Relaxed crystal structures

Cd4TeSe2S (I-42m), relaxed in r2SCAN+rVV10:
{"group": "I-42m", "cell": {"a": 6.148, "c": 12.239}, "sites": [["Cd", "8i", 0.2318, 0.2318, 0.6266], ["Te", "2a", 0, 0, 0], ["Se", "4d", 0, 0.5, 0.25], ["S", "2b", 0, 0, 0.5]]}

Pt2SeS (P-4m2), relaxed in r2SCAN+rVV10:
{"group": "P-4m2", "cell": {"a": 3.555, "c": 6.284}, "sites": [["Pt", "2g", 0, 0.5, 0.2601], ["Se", "1a", 0, 0, 0], ["S", "1d", 0, 0, 0.5]]}

MgPSe2S (C2/m), relaxed in r2SCAN+rVV10:
{"group": "C2/m", "cell": {"a": 6.226, "b": 10.993, "c": 6.979, "beta": 105.9}, "sites": [["Mg", "4g", 0, 0.1645, 0], ["P", "4i", 0.4583, 0, 0.8356], ["Se", "8j", 0.2405, 0.3353, 0.259], ["S", "4i", 0.2449, 0, 0.2342]]}

MgZnSeS (Pna21), relaxed in r2SCAN+rVV10:
{"group": "Pna2_1", "cell": {"a": 6.867, "b": 8.02, "c": 6.54}, "sites": [["Mg", "4a", 0.0785, 0.6163, 0], ["Zn", "4a", 0.088, 0.1328, -0.0164], ["Se", "4a", 0.0758, 0.1177, 0.3578], ["S", "4a", 0.087, 0.6331, 0.3737]]}
